Relaxed surfaces of SnTeHf2Co2 (P-4m2)

Miller indices refer to the conventional cell with roughly a = 4.3 Å, c = 6.0 Å. A slab's termination, or an adsorbate's site, needn't be the most stable one. Unless it was free, the lattice is the bulk crystal's, which may come from another functional.

A (112) slab (8 Co, 8 Hf, 4 Sn and 4 Te atoms), relaxed in r2SCAN+rVV10:
24
Lattice="6.0171 0 0 0 8.5059 0 0 0 21.4775" pbc="T T F"
Sn 6.015 4.263 7.413
Te 0.048 8.483 7.421
Hf 3.029 0.028 7.617
Hf 3.038 4.202 7.642
Co 4.51 2.081 7.653
Co 4.45 6.413 7.756
Hf 6.006 2.112 9.62
Hf 5.98 6.39 9.632
Co 1.544 8.463 9.611
Sn 2.997 2.111 9.73
Co 1.538 4.288 9.696
Te 2.966 6.378 9.718
Sn 6.006 0.002 11.747
Hf 2.972 4.229 11.846
Te 5.974 4.242 11.76
Co 4.547 6.331 11.782
Hf 2.997 0.002 11.857
Co 4.553 2.157 11.866
Co 1.441 4.207 13.721
Co 1.501 0.033 13.825
Hf 0.029 6.418 13.836
Hf 0.02 2.086 13.861
Te 3.056 2.137 14.057
Sn 3.007 6.357 14.064

A (112) slab with C added as an adsorbate (1 C, 8 Co, 8 Hf, 4 Sn and 4 Te atoms, net moment 2 μB), relaxed in r2SCAN+rVV10 with the first 12 atoms held:
25
Lattice="6.0171 0 0 0 8.5059 0 0 0 21.4775" pbc="T T F"
Sn 6.015 4.263 6.163
Te 0.048 8.483 6.171
Hf 3.029 0.028 6.367
Co 4.51 2.081 6.403
Hf 3.038 4.202 6.392
Co 4.45 6.413 6.506
Hf 6.006 2.112 8.37
Co 1.538 4.288 8.446
Hf 5.98 6.39 8.382
Co 1.544 8.463 8.361
Sn 2.997 2.111 8.48
Te 2.966 6.378 8.468
Sn 0.013 0.004 10.516
Te 5.971 4.243 10.506
Co 4.517 6.344 10.511
Co 4.542 2.151 10.603
Hf 2.966 4.234 10.589
Hf 3.076 8.495 10.598
Co 1.386 4.211 12.583
Hf 5.829 2.092 12.741
Hf 5.8 6.412 12.701
Co 1.595 0.028 12.754
Te 2.95 2.159 12.761
Sn 2.889 6.328 12.762
C 5.903 0 13.217

A (112) slab with C added as an adsorbate (1 C, 8 Co, 8 Hf, 4 Sn and 4 Te atoms, net moment 2 μB), relaxed in r2SCAN+rVV10 with the first 12 atoms held:
25
Lattice="6.0171 0 0 0 8.5059 0 0 0 21.4775" pbc="T T F"
Sn 6.015 4.263 6.163
Te 0.048 8.483 6.171
Hf 3.029 0.028 6.367
Co 4.51 2.081 6.403
Hf 3.038 4.202 6.392
Co 4.45 6.413 6.506
Hf 6.006 2.112 8.37
Co 1.538 4.288 8.446
Hf 5.98 6.39 8.382
Co 1.544 8.463 8.361
Sn 2.997 2.111 8.48
Te 2.966 6.378 8.468
Hf 3.035 4.233 10.549
Te 6.006 4.239 10.475
Co 4.516 6.313 10.528
Hf 3.003 0.013 10.622
Sn 6.009 0.001 10.554
Co 4.539 2.176 10.618
Co 1.356 4.227 12.565
Co 1.476 0.034 12.685
Sn 2.86 6.326 12.717
Hf 5.845 6.349 12.726
Hf 5.816 2.146 12.778
Te 2.906 2.176 12.757
C 5.873 4.263 13.481

A (112) slab with C added as an adsorbate (1 C, 8 Co, 8 Hf, 4 Sn and 4 Te atoms, net moment 1 μB), relaxed in r2SCAN+rVV10 with the first 12 atoms held:
25
Lattice="6.0171 0 0 0 8.5059 0 0 0 21.4775" pbc="T T F"
Sn 6.015 4.263 6.163
Te 0.048 8.483 6.171
Hf 3.029 0.028 6.367
Co 4.51 2.081 6.403
Hf 3.038 4.202 6.392
Co 4.45 6.413 6.506
Hf 6.006 2.112 8.37
Co 1.538 4.288 8.446
Hf 5.98 6.39 8.382
Co 1.544 8.463 8.361
Sn 2.997 2.111 8.48
Te 2.966 6.378 8.468
Te 5.979 4.24 10.49
Co 4.498 6.352 10.533
Sn 0.033 8.499 10.541
Hf 3.042 0.017 10.595
Co 4.558 2.153 10.603
Hf 2.977 4.244 10.572
Co 1.399 4.171 12.49
Hf 6.003 2.123 12.64
Co 1.533 0.153 12.664
Hf 5.919 6.285 12.698
Te 3.037 2.194 12.783
Sn 2.995 6.239 12.942
C 1.216 7.485 13.816

A (112) slab (8 Co, 8 Hf, 4 Sn and 4 Te atoms), relaxed in HSE06+D4 with the first 12 atoms held:
24
Lattice="6.0171 0 0 0 8.5059 0 0 0 21.4775" pbc="T T F"
Sn 6.015 4.263 6.163
Te 0.048 8.483 6.171
Hf 3.029 0.028 6.367
Co 4.51 2.081 6.403
Hf 3.038 4.202 6.392
Co 4.45 6.413 6.506
Hf 6.006 2.112 8.37
Co 1.538 4.288 8.446
Hf 5.98 6.39 8.382
Co 1.544 8.463 8.361
Sn 2.997 2.111 8.48
Te 2.966 6.378 8.468
Sn 5.995 0.004 10.472
Te 5.97 4.241 10.486
Co 4.551 6.325 10.49
Hf 2.985 0.001 10.586
Co 4.557 2.163 10.597
Hf 2.969 4.231 10.573
Co 1.451 4.189 12.429
Co 1.506 0.042 12.541
Hf 0.048 6.417 12.516
Hf 0.036 2.081 12.555
Te 3.074 2.136 12.769
Sn 3.046 6.358 12.797

A (112) slab with C added as an adsorbate (1 C, 8 Co, 8 Hf, 4 Sn and 4 Te atoms, net moment 2 μB), relaxed in HSE06+D4 with the first 12 atoms held:
25
Lattice="6.0171 0 0 0 8.5059 0 0 0 21.4775" pbc="T T F"
Sn 6.015 4.263 6.163
Te 0.048 8.483 6.171
Hf 3.029 0.028 6.367
Co 4.51 2.081 6.403
Hf 3.038 4.202 6.392
Co 4.45 6.413 6.506
Hf 6.006 2.112 8.37
Co 1.538 4.288 8.446
Hf 5.98 6.39 8.382
Co 1.544 8.463 8.361
Sn 2.997 2.111 8.48
Te 2.966 6.378 8.468
Sn 6.01 0.006 10.504
Te 5.977 4.24 10.478
Co 4.528 6.336 10.457
Co 4.552 2.162 10.559
Hf 2.982 4.245 10.552
Hf 3.086 8.482 10.589
Co 1.417 4.199 12.585
Hf 5.82 2.098 12.7
Te 2.98 2.178 12.69
Sn 2.948 6.294 12.74
Hf 5.802 6.41 12.664
Co 1.654 0.017 12.792
C 5.896 0.011 13.085
